Relaxed structures: I41/amd Sn(100) on P21/c MoO2(010)

3 cells of Sn(100) on 2 of MoO2(010), with [010] along [001]; the film is strained by +0.1% and −3.5% in the plane and +1.6% along its normal. The learned potential PET-MAD placed the film on the substrate, for up to three pairs of terminations. DFT then relaxed up to 6 Å on each side of the interface, with the rest of the substrate held and the rest of the film rigid, and the same atoms of each slab alone.

The interface (Mo20O40Sn24), relaxed in r2SCAN+rVV10:
84
Lattice="2.8352 4.8711 0 -8.2324 4.8711 0 0 0 38.4" pbc="T T F"
O -8.071 4.881 7.631
O -2.537 4.881 7.631
O -0.855 2.703 7.925
O -3.553 7.574 7.925
Mo -0.628 1.095 8.978
Mo -3.327 5.966 8.978
Mo -1.967 3.765 9.075
Mo -4.666 8.637 9.075
O -2.299 1.939 9.844
O -4.997 6.81 9.844
O -3.707 4.236 9.909
O 1.826 4.236 9.909
O 0.453 1.832 10.301
O -2.246 6.703 10.301
O -6.333 4.432 10.372
O -0.8 4.432 10.372
Mo -6.172 6.254 11.394
Mo -0.638 6.254 11.394
Mo -4.78 3.479 11.455
Mo 0.754 3.479 11.455
O -4.597 5.311 12.335
O 0.937 5.311 12.335
O -3.148 3.035 12.448
O -5.846 7.906 12.448
O -0.492 2.874 12.842
O -7.276 5.456 12.755
O -1.742 5.456 12.755
O -3.191 7.745 12.842
Mo -0.669 1.039 13.796
Mo -3.368 5.91 13.796
Mo -2.03 3.832 13.872
Mo -4.728 8.703 13.872
O -2.216 1.988 14.783
O -4.915 6.859 14.783
O -3.681 4.262 14.882
O 1.853 4.262 14.882
O 0.444 1.827 15.216
O -2.255 6.699 15.216
O -6.34 4.42 15.325
O -0.806 4.42 15.324
Mo -6.144 6.278 16.211
Mo -0.611 6.277 16.211
Mo -4.772 3.469 16.296
Mo 0.761 3.469 16.295
O -4.556 5.332 17.195
O 0.977 5.331 17.195
O -3.11 3.039 17.323
O -5.806 7.913 17.322
O -7.236 5.513 17.693
O -1.703 5.512 17.689
O -0.426 2.933 17.819
O -3.123 7.803 17.823
Mo -0.724 1.031 18.57
Mo -3.421 5.901 18.57
Mo -2.093 3.871 18.713
Mo -4.793 8.74 18.713
O -3.855 4.241 19.642
O 1.676 4.236 19.636
O -1.878 2.098 19.76
O -4.584 6.968 19.76
Sn -1.494 5.39 21.549
Sn -7.114 5.473 21.568
Sn -4.385 3.832 21.693
Sn 1.221 3.812 21.704
Sn -1.717 2.165 21.921
Sn -4.329 7.008 21.911
Sn -6.979 5.357 24.542
Sn -1.675 5.489 24.529
Sn -4.236 3.74 24.804
Sn 1.104 3.88 24.795
Sn -1.485 2.129 24.895
Sn -4.41 7.127 24.901
Sn -1.746 2.267 27.803
Sn 1.332 3.71 27.805
Sn -4.49 3.891 27.803
Sn -1.412 5.333 27.805
Sn -7.234 5.514 27.803
Sn -4.156 6.957 27.805
Sn -1.479 2.102 30.778
Sn -4.223 3.725 30.778
Sn 1.069 3.875 30.781
Sn -6.968 5.349 30.778
Sn -1.675 5.499 30.781
Sn -4.419 7.122 30.781

The strained slab of I41/amd Sn(100) alone (Sn24), relaxed in r2SCAN+rVV10:
24
Lattice="2.8352 4.8711 0 -8.2324 4.8711 0 0 0 22.4" pbc="T T F"
Sn -1.634 2.171 6.786
Sn -4.378 3.795 6.786
Sn 1.141 3.811 6.789
Sn -7.122 5.418 6.786
Sn -1.603 5.434 6.789
Sn -4.347 7.058 6.79
Sn -1.64 2.179 9.686
Sn -4.384 3.802 9.686
Sn 1.147 3.802 9.688
Sn -7.128 5.426 9.686
Sn -1.597 5.426 9.688
Sn -4.341 7.05 9.689
Sn -1.785 2.269 12.684
Sn 1.293 3.712 12.686
Sn -4.529 3.893 12.684
Sn -1.451 5.335 12.686
Sn -7.274 5.516 12.684
Sn -4.195 6.959 12.686
Sn -1.518 2.104 15.659
Sn -4.262 3.727 15.659
Sn 1.03 3.877 15.662
Sn -7.006 5.351 15.659
Sn -1.714 5.501 15.662
Sn -4.458 7.124 15.662
